Relaxed structures: P-31m SrSb2O6(10-12) on Cmcm Ta3N5(110)

1 cell of SrSb2O6(10-12) on 1 of Ta3N5(110), with [1-210] along [1-10]; the film is strained by +3.6% and −3.1% in the plane and +0.0% along its normal. The learned potential PET-MAD placed the film on the substrate, for up to three pairs of terminations. DFT then relaxed up to 6 Å on each side of the interface, with the rest of the substrate held and the rest of the film rigid, and the same atoms of each slab alone.

The interface (70 N, 48 O, 16 Sb, 8 Sr and 42 Ta atoms), relaxed in r2SCAN+rVV10:
184
Lattice="5.4743 0 0 0 10.272 0 0 0 57.6" pbc="T T F"
N 0.017 5.902 7.239
N 0.022 9.509 7.241
N 0.725 2.568 7.543
Ta 0.86 7.705 7.775
Ta 1.366 0.642 7.961
Ta 1.364 4.5 7.96
N 2.422 6.398 8.082
N 2.427 9.009 8.078
N 3.302 1.212 8.442
N 3.303 3.927 8.438
Ta 4.069 5.758 8.719
Ta 4.071 9.65 8.72
Ta 4.644 2.568 8.995
N 5.16 7.705 9.267
N 0.367 0.751 9.529
N 0.366 4.384 9.528
N 3.914 5.898 10.833
N 3.913 9.512 10.833
N 4.569 2.568 11.089
Ta 4.955 7.702 11.293
Ta 0.092 0.607 11.521
Ta 0.092 4.526 11.521
N 0.919 6.36 11.874
N 0.922 9.046 11.874
N 1.83 1.224 12.141
N 1.83 3.912 12.141
Ta 2.659 5.753 12.455
Ta 2.659 9.655 12.455
Ta 3.265 2.568 12.684
N 3.649 7.704 12.829
N 4.333 0.757 13.088
N 4.333 4.379 13.088
N 2.53 5.893 14.477
N 2.53 9.515 14.477
N 3.214 2.568 14.735
Ta 3.597 7.704 14.88
Ta 4.203 0.617 15.11
Ta 4.203 4.519 15.11
N 5.033 6.36 15.423
N 5.033 9.048 15.423
N 0.459 1.224 15.764
N 0.459 3.912 15.764
Ta 1.289 5.753 16.078
Ta 1.289 9.655 16.078
Ta 1.895 2.568 16.307
N 2.278 7.704 16.452
N 2.962 0.757 16.711
N 2.962 4.379 16.711
N 1.159 5.893 18.1
N 1.159 9.515 18.1
N 1.843 2.568 18.359
Ta 2.226 7.704 18.504
Ta 2.832 0.617 18.733
Ta 2.832 4.519 18.733
N 3.662 6.36 19.047
N 3.662 9.048 19.047
N 4.563 1.224 19.388
N 4.563 3.912 19.388
Ta 5.392 5.753 19.701
Ta 5.392 9.655 19.701
Ta 0.524 2.568 19.931
N 0.907 7.704 20.076
N 1.591 0.757 20.334
N 1.591 4.379 20.334
N 5.263 5.893 21.723
N 5.263 9.515 21.723
N 0.472 2.568 21.982
Ta 0.856 7.704 22.127
Ta 1.462 0.617 22.356
Ta 1.462 4.519 22.356
N 2.291 6.36 22.67
N 2.291 9.048 22.67
N 3.192 1.224 23.011
N 3.192 3.912 23.011
Ta 4.021 5.753 23.325
Ta 4.021 9.655 23.325
Ta 4.627 2.568 23.554
N 5.011 7.704 23.699
N 0.221 0.757 23.958
N 0.221 4.379 23.958
N 3.892 5.893 25.347
N 3.892 9.515 25.347
N 4.576 2.568 25.605
Ta 4.959 7.704 25.751
Ta 0.091 0.617 25.98
Ta 0.091 4.519 25.98
N 0.916 6.365 26.287
N 0.925 9.05 26.266
N 1.829 1.233 26.612
N 1.813 3.907 26.64
Ta 2.632 5.72 26.914
Ta 2.645 9.683 26.89
Ta 3.27 2.533 27.269
N 3.624 7.723 27.311
N 4.361 0.791 27.638
N 4.321 4.331 27.574
N 2.502 5.836 28.921
N 2.461 9.584 28.88
N 3.103 2.573 29.344
Ta 3.651 7.708 29.323
Ta 4.182 4.549 29.556
Ta 4.217 0.671 29.744
N 5.091 6.363 29.672
N 4.981 9.081 29.919
Ta 1.43 9.591 30.43
N 0.333 3.929 30.521
Ta 1.379 5.928 30.536
N 0.373 1.213 30.649
N 2.127 7.739 30.78
N 2.834 0.593 31.246
Ta 2.029 2.504 31.233
N 2.975 4.553 31.246
Sb 4.753 4.051 32.413
O 0.333 5.853 32.376
O 3.527 2.553 32.697
O 0.873 2.958 32.91
O 3.438 7.441 33.108
Sr 4.829 0.525 33.261
O 0.632 8.434 33.63
Sb 5.051 6.76 33.998
O 4.349 4.869 34.17
O 2.937 9.868 34.491
Sb 2.324 7.981 34.646
O 1.257 6.329 34.988
Sr 2.169 4.008 35.244
O 0.626 1.043 35.361
O 3.995 7.319 35.586
O 3.379 1.951 35.891
Sb 2.295 0.306 36.23
O 1.637 8.722 36.376
O 0.234 3.416 36.79
Sb 5.04 1.559 36.97
O 3.98 10.175 37.248
O 3.341 4.814 37.649
Sr 5.043 7.993 37.738
O 1.255 0.865 37.818
O 0.625 5.818 38.24
Sb 5.04 4.153 38.52
O 4.381 2.281 38.687
O 2.966 7.259 39.095
Sb 2.307 5.388 39.262
O 1.248 3.725 39.545
Sr 2.305 1.551 40.047
O 0.618 8.675 39.964
O 3.993 4.695 40.127
O 3.363 9.648 40.549
Sb 2.303 7.983 40.829
O 1.644 6.111 40.996
O 0.229 0.817 41.404
Sb 5.045 9.217 41.571
O 3.985 7.554 41.854
O 3.355 2.233 42.273
Sr 5.043 5.38 42.356
O 1.255 8.525 42.436
O 0.625 3.205 42.858
Sb 5.04 1.541 43.138
O 4.381 9.941 43.305
O 2.966 4.646 43.713
Sb 2.307 2.775 43.88
O 1.248 1.112 44.163
O 0.618 6.062 44.582
O 3.993 2.082 44.745
Sr 2.305 9.21 44.665
O 3.39 7.042 45.165
Sb 2.322 5.38 45.433
O 1.653 3.515 45.609
O 0.256 8.484 46.102
Sb 5.066 6.622 46.205
O 3.979 4.967 46.514
Sr 5.07 2.719 46.924
O 1.308 5.96 47.032
O 3.394 9.852 46.964
O 0.681 0.571 47.582
Sb 5.081 9.192 47.877
O 4.457 7.277 47.996
O 3.033 2.047 48.195
Sb 2.375 0.155 48.607
O 0.532 3.741 48.899
O 1.306 8.743 48.89
Sr 2.414 6.458 49.125
O 3.993 9.671 49.457
Sb 2.056 2.975 49.617
O 1.759 1.159 50.252
O 2.987 4.4 50.35

The strained slab of P-31m SrSb2O6(10-12) alone (48 O, 16 Sb and 8 Sr atoms), relaxed in r2SCAN+rVV10:
72
Lattice="5.4743 0 0 0 10.272 0 0 0 32" pbc="T T F"
O 4.368 2.558 6.854
O 0.085 5.797 6.952
Sb 5.295 3.98 7.583
O 3.334 7.537 7.755
Sr 4.92 0.484 8.055
O 1.356 3.239 8.287
O 0.548 8.467 8.314
Sb 4.952 6.788 8.605
O 4.319 4.893 9.017
O 2.871 9.934 9.202
Sb 2.246 8.022 9.328
O 1.174 6.378 9.625
O 0.551 0.992 10.16
O 3.93 7.357 10.24
Sr 2.27 4.231 10.281
O 3.35 1.976 10.683
Sb 2.265 0.325 10.987
O 1.601 8.739 11.096
O 0.197 3.428 11.586
Sb 5.008 1.562 11.758
O 3.937 10.178 12.028
O 3.348 4.878 12.458
Sr 5.024 8.008 12.527
O 1.237 0.88 12.607
O 0.607 5.832 13.028
Sb 5.022 4.168 13.308
O 4.363 2.296 13.476
O 2.947 7.274 13.883
Sb 2.289 5.402 14.051
O 1.229 3.739 14.333
Sr 2.287 1.565 14.836
O 0.599 8.69 14.753
O 3.974 4.71 14.916
O 3.344 9.662 15.337
Sb 2.285 7.998 15.617
O 1.625 6.126 15.785
O 0.21 0.831 16.192
Sb 5.026 9.232 16.36
O 3.966 7.569 16.642
O 3.336 2.247 17.061
Sr 5.024 5.395 17.145
O 1.237 8.539 17.225
O 0.607 3.22 17.646
Sb 5.022 1.555 17.926
O 4.363 9.955 18.094
O 2.947 4.661 18.501
Sb 2.289 2.789 18.669
O 1.229 1.127 18.951
O 0.599 6.077 19.37
O 3.974 2.097 19.534
Sr 2.287 9.225 19.453
O 3.372 7.056 19.954
Sb 2.303 5.395 20.221
O 1.634 3.529 20.397
O 0.238 8.498 20.89
Sb 5.047 6.636 20.993
O 3.961 4.981 21.302
Sr 5.051 2.734 21.712
O 1.289 5.975 21.82
O 3.376 9.867 21.753
O 0.662 0.586 22.37
Sb 5.062 9.207 22.666
O 4.439 7.292 22.784
O 3.014 2.062 22.984
Sb 2.357 0.169 23.395
O 0.513 3.755 23.688
O 1.287 8.757 23.678
Sr 2.395 6.473 23.913
O 3.974 9.685 24.245
Sb 2.037 2.99 24.405
O 1.741 1.174 25.04
O 2.969 4.415 25.138
